Relaxed structures: P4/nmm CuMnAs(100) on Pmn21 Cu3AsS4(010)

2 cells of CuMnAs(100) on 1 of Cu3AsS4(010), with [001] along [001]; the film is strained by −2.6% and −2.9% in the plane and +3.0% along its normal. The learned potential PET-MAD placed the film on the substrate, for up to three pairs of terminations. DFT then relaxed up to 6 Å on each side of the interface, with the rest of the substrate held and the rest of the film rigid, and the same atoms of each slab alone.

The interface (22 As, 38 Cu, 14 Mn and 32 S atoms), relaxed in r2SCAN+rVV10:
106
Lattice="6.1074 0 0 0 7.3351 0 0 0 51.2" pbc="T T F"
S 0.669 1.859 6.852
S 0.67 5.47 6.854
Cu 2.725 1.772 7.57
Cu 2.726 5.554 7.57
S 3.825 3.664 7.829
As 6.079 3.664 7.935
Cu 0.078 7.332 8.062
S 3.882 7.331 8.168
Cu 3.032 3.666 10.004
S 0.753 3.672 10.056
S 0.798 7.334 10.233
As 3.042 7.333 10.248
S 3.807 1.86 11.24
Cu 6.064 1.872 11.173
S 3.804 5.471 11.24
Cu 6.062 5.469 11.178
S 0.753 1.839 13.305
S 0.753 5.497 13.305
Cu 3.01 1.821 13.364
Cu 3.01 5.515 13.364
S 3.871 3.668 14.348
Cu 6.101 0 14.45
As 0.002 3.668 14.375
S 3.833 0 14.456
As 3.055 0 16.546
S 0.779 3.668 16.465
Cu 3.048 3.668 16.471
S 0.817 0 16.573
S 3.807 1.829 17.616
Cu 6.064 1.847 17.557
S 3.807 5.506 17.616
Cu 6.064 5.488 17.557
S 0.753 1.839 19.688
Cu 3.01 1.821 19.747
S 0.753 5.497 19.688
Cu 3.01 5.515 19.747
S 3.871 3.668 20.731
S 3.833 0 20.839
Cu 6.101 0 20.832
As 0.002 3.668 20.758
S 0.779 3.668 22.848
As 3.055 0 22.929
Cu 3.048 3.668 22.854
S 0.817 0 22.956
Cu 6.064 1.847 23.939
Cu 6.064 5.488 23.939
S 3.807 1.829 23.999
S 3.807 5.506 23.999
S 0.736 1.826 26.076
Cu 2.984 1.894 26.132
S 0.787 5.492 26.059
Cu 3.05 5.535 26.15
S 3.811 0.08 27.219
As 0.071 3.659 27.187
S 3.91 3.676 27.174
Cu 6.081 7.301 27.182
Cu 3.097 4.14 29.211
As 3.037 6.64 29.158
S 0.938 3.481 29.318
S 0.844 7.194 29.278
Cu 0.168 5.33 30.439
Cu 0.216 1.655 30.528
S 4.186 0.679 31
S 4.277 4.248 31.122
Mn 4.684 6.169 32.602
Cu 2.618 0.653 32.684
As 1.051 2.469 32.669
Mn 4.681 2.475 32.711
Cu 2.617 4.303 32.715
As 1.081 6.129 32.661
Mn 0.603 0.608 34.494
Mn 0.608 4.314 34.516
As 4.282 0.623 34.635
Cu 2.646 2.452 34.597
Cu 2.66 6.126 34.588
As 4.282 4.299 34.662
Cu 2.667 0.624 36.518
As 1.051 2.457 36.507
Mn 4.728 2.455 36.511
Cu 2.663 4.289 36.526
As 1.055 6.129 36.517
Mn 4.73 6.125 36.522
Mn 0.599 0.622 38.431
As 4.287 0.622 38.431
Cu 2.674 2.456 38.431
Mn 0.599 4.29 38.431
As 4.287 4.29 38.431
Cu 2.674 6.124 38.431
Cu 2.674 0.622 40.376
As 1.061 2.456 40.376
Mn 4.749 2.456 40.376
Cu 2.674 4.29 40.376
As 1.061 6.124 40.376
Mn 4.749 6.124 40.376
Mn 0.599 0.622 42.321
As 4.287 0.622 42.321
Cu 2.674 2.456 42.321
Mn 0.599 4.29 42.321
As 4.287 4.29 42.321
Cu 2.674 6.124 42.321
Cu 2.674 0.622 44.266
As 1.061 2.456 44.266
Mn 4.749 2.456 44.266
Cu 2.674 4.29 44.266
As 1.061 6.124 44.266
Mn 4.749 6.124 44.266

The slab of Pmn21 Cu3AsS4(010) alone (8 As, 24 Cu and 32 S atoms), relaxed in r2SCAN+rVV10:
64
Lattice="6.1074 0 0 0 7.3351 0 0 0 38.4" pbc="T T F"
S 0.669 1.859 7.4
S 0.67 5.47 7.402
Cu 2.725 1.772 8.117
Cu 2.726 5.554 8.117
S 3.825 3.664 8.376
As 6.079 3.664 8.483
Cu 0.078 7.332 8.61
S 3.882 7.331 8.716
S 0.753 3.672 10.603
Cu 3.032 3.666 10.551
S 0.798 7.334 10.781
As 3.042 7.333 10.795
Cu 6.064 1.872 11.72
Cu 6.062 5.469 11.726
S 3.807 1.86 11.787
S 3.804 5.471 11.788
S 0.753 1.839 13.852
Cu 3.01 1.821 13.912
S 0.753 5.497 13.852
Cu 3.01 5.515 13.912
As 0.002 3.668 14.922
S 3.871 3.668 14.895
S 3.833 0 15.004
Cu 6.101 0 14.997
S 0.779 3.668 17.012
Cu 3.048 3.668 17.019
S 0.817 0 17.12
As 3.055 0 17.093
Cu 6.064 1.847 18.104
Cu 6.064 5.488 18.104
S 3.807 1.829 18.163
S 3.807 5.506 18.163
S 0.753 1.839 20.235
S 0.753 5.497 20.235
Cu 3.01 1.821 20.294
Cu 3.01 5.515 20.294
As 0.002 3.668 21.305
S 3.871 3.668 21.278
S 3.833 0 21.386
Cu 6.101 0 21.38
S 0.779 3.668 23.395
Cu 3.048 3.668 23.402
S 0.817 0 23.503
As 3.055 0 23.476
S 3.807 1.829 24.546
Cu 6.064 1.847 24.487
S 3.807 5.506 24.546
Cu 6.064 5.488 24.487
S 0.748 1.8 26.622
S 0.748 5.536 26.621
Cu 3.003 1.807 26.682
Cu 3.003 5.529 26.682
S 3.854 3.668 27.626
As 6.102 3.668 27.629
S 3.828 0 27.78
Cu 6.101 0.001 27.867
S 0.842 3.669 29.716
Cu 3.123 3.672 29.799
As 3.077 0.003 29.908
S 0.823 0 30.014
Cu 5.822 1.863 30.3
Cu 5.82 5.473 30.301
S 3.753 1.826 30.982
S 3.752 5.516 30.984

The strained slab of P4/nmm CuMnAs(100) alone (14 As, 14 Cu and 14 Mn atoms), relaxed in r2SCAN+rVV10:
42
Lattice="6.1074 0 0 0 7.3351 0 0 0 25.6" pbc="T T F"
As 1.173 2.453 6.905
As 1.173 6.121 6.905
Cu 2.687 0.62 7.159
Mn 4.751 2.453 7.178
Cu 2.687 4.287 7.159
Mn 4.751 6.121 7.178
Mn 0.611 0.62 8.826
Mn 0.611 4.288 8.826
As 4.278 0.62 8.973
Cu 2.592 2.454 9.011
As 4.278 4.287 8.973
Cu 2.592 6.121 9.011
Cu 2.667 0.62 10.888
As 1.036 2.454 10.888
Mn 4.716 2.454 10.877
Cu 2.667 4.287 10.888
As 1.036 6.121 10.888
Mn 4.716 6.121 10.877
Mn 0.59 0.62 12.8
As 4.278 0.62 12.8
Cu 2.665 2.454 12.8
Mn 0.59 4.287 12.8
As 4.278 4.287 12.8
Cu 2.665 6.121 12.8
Cu 2.665 0.62 14.745
As 1.053 2.454 14.745
Mn 4.74 2.454 14.745
Cu 2.665 4.287 14.745
As 1.053 6.121 14.745
Mn 4.74 6.121 14.745
Mn 0.59 0.62 16.69
As 4.278 0.62 16.69
Cu 2.665 2.454 16.69
Mn 0.59 4.287 16.69
As 4.278 4.287 16.69
Cu 2.665 6.121 16.69
Cu 2.665 0.62 18.636
As 1.053 2.454 18.636
Mn 4.74 2.454 18.636
Cu 2.665 4.287 18.636
As 1.053 6.121 18.636
Mn 4.74 6.121 18.636
